Relaxed surfaces of LaSc3Te6 (C2/m)

Miller indices refer to the conventional cell with roughly a = 7.2 Å, b = 12.4 Å, c = 7.5 Å, beta = 108.5°. A slab's termination, or an adsorbate's site, needn't be the most stable one. Unless it was free, the lattice is the bulk crystal's, which may come from another functional.

A (010) slab (2 La, 6 Sc and 12 Te atoms), relaxed in r2SCAN:
20
Lattice="7.2612 0 0 -2.4656 7.4126 0 0 0 26.1719" pbc="T T F"
Te 1.016 2.188 7.704
Te 3.78 5.224 7.704
Sc -1.233 3.706 8.342
La 0 0 9.794
Sc 2.398 3.706 9.82
Te 4.724 1.933 10.067
Te 0.071 5.479 10.067
Te 1.199 2.048 12.003
Te 3.597 5.365 12.003
Sc -1.233 3.706 12.134
Sc 2.398 3.706 14.038
Te 4.829 2.048 14.169
Te -0.034 5.365 14.169
Te 1.094 1.933 16.105
Te 3.702 5.479 16.105
La 3.631 0 16.378
Sc -1.233 3.706 16.352
Sc 2.398 3.706 17.83
Te 4.646 2.188 18.468
Te 0.149 5.224 18.468

A (10-1) slab (4 La, 12 Sc and 24 Te atoms), relaxed in r2SCAN:
40
Lattice="8.8286 0 0 0 12.5798 0 0 0 25.0237" pbc="T T F"
Te 2.475 4.214 7.543
Te 2.475 8.366 7.543
Te 2.43 0 7.695
Te 6.378 0 7.987
Te 6.444 4.219 8.032
Te 6.444 8.36 8.032
La 0.162 6.29 8.114
Sc 4.365 2.068 8.175
Sc 4.343 6.29 8.184
Sc 4.365 10.511 8.175
La 1.881 0 10.784
Sc 6.345 0 10.855
Te 4.29 2.138 11.003
Sc 6.372 4.238 11.006
Te 4.257 6.29 11.009
Sc 6.372 8.342 11.006
Te 4.29 10.442 11.003
Te 8.381 2.129 11.074
Te 8.381 10.45 11.074
Te 8.469 6.29 11.161
Te 6.276 0 13.863
Te 6.364 4.161 13.949
Te 6.364 8.419 13.949
Te 1.659 0 14.015
Sc 8.373 2.052 14.018
Te 1.626 4.152 14.02
Te 1.626 8.428 14.02
Sc 8.373 10.528 14.018
La 4.035 6.29 14.24
Sc 8.4 6.29 14.169
Sc 1.573 0 16.839
Sc 1.551 4.222 16.848
Sc 1.551 8.358 16.848
La 5.754 0 16.91
Te 8.301 2.07 16.991
Te 8.367 6.29 17.036
Te 8.301 10.509 16.991
Te 3.487 6.29 17.328
Te 3.441 2.076 17.48
Te 3.441 10.504 17.48

A (131) slab (4 La, 12 Sc and 24 Te atoms), relaxed in r2SCAN:
40
Lattice="9.7912 0 0 4.4545 11.3892 0 0 0 25.0021" pbc="T T F"
Te 9.846 5.75 7.547
Te 1.888 2.037 7.628
Te 8.007 9.568 7.651
Te 6.233 4.101 8.031
Te 4.462 7.873 7.976
Te 8.076 0.35 8.059
La 3.051 4.922 8.094
Sc 9.056 3.052 8.207
Sc 7.242 6.851 8.191
Sc 5.419 10.752 8.198
La 8.59 9.857 10.73
Sc 4.548 7.922 10.917
Sc 8.05 0.361 10.959
Te 9.064 3.145 11.03
Sc 6.286 4.112 11.004
Te 7.309 6.892 11.02
Te 5.499 10.711 11.029
Te 5.296 1.391 11.058
Te 3.522 5.16 11.139
Te 11.608 8.926 11.058
Te 8.104 0.298 13.944
Te 6.246 4.153 13.944
Te 4.541 7.919 13.863
Sc 5.35 1.328 14.043
Te 2.564 2.367 13.973
Te 10.545 6.187 13.982
Sc 11.568 8.966 13.998
Te 8.79 9.933 13.973
Sc 3.515 5.157 14.086
La 9.264 3.222 14.273
Sc 2.645 2.327 16.804
Sc 10.613 6.227 16.812
Sc 8.798 10.026 16.795
Te 5.323 1.34 16.943
La 5.012 8.157 16.908
Te 3.601 5.205 17.026
Te 11.621 8.977 16.971
Te 9.847 3.511 17.351
Te 6.175 11.042 17.375
Te 8.008 7.328 17.456

A (001) slab (4 La, 12 Sc and 24 Te atoms), relaxed in r2SCAN:
40
Lattice="7.2625 0 0 0.0026 12.5775 0 0 0 30.4653" pbc="T T F"
La 5.489 3.157 8.318
Te 4.189 1.002 9.839
Te 4.19 5.323 9.819
Te 0.592 7.352 9.849
Te 4.182 9.445 9.844
Te 0.59 11.555 9.783
Te 0.715 3.169 9.869
Sc 6.613 9.482 11.404
Sc 6.727 0.919 11.524
Sc 2.944 7.477 11.515
Sc 2.901 11.398 11.495
Sc 3.123 3.168 11.64
Sc 6.696 5.392 11.553
Te 1.848 1.067 13.174
Te 5.527 3.152 13.184
Te 1.826 5.241 13.18
Te 5.427 7.412 13.181
Te 5.369 11.564 13.168
Te 1.751 9.417 13.261
La 4.296 5.287 15.223
La 0.504 11.561 15.242
Te 3.049 7.432 17.204
Te 6.533 1.119 17.281
Te 2.949 3.204 17.291
Te 6.694 5.284 17.297
Te 6.635 9.436 17.284
Te 2.974 11.607 17.285
Sc 1.675 1.103 18.826
Sc 5.333 3.351 18.941
Sc 5.367 11.456 18.913
Sc 1.899 5.45 18.971
Sc 1.856 9.371 18.95
Sc 5.449 7.366 19.061
Te 4.082 1.102 20.596
Te 0.608 3.269 20.626
Te 0.618 7.403 20.621
Te 4.208 9.496 20.616
Te 0.61 11.525 20.646
Te 4.21 5.293 20.682
La 6.571 1.113 22.147
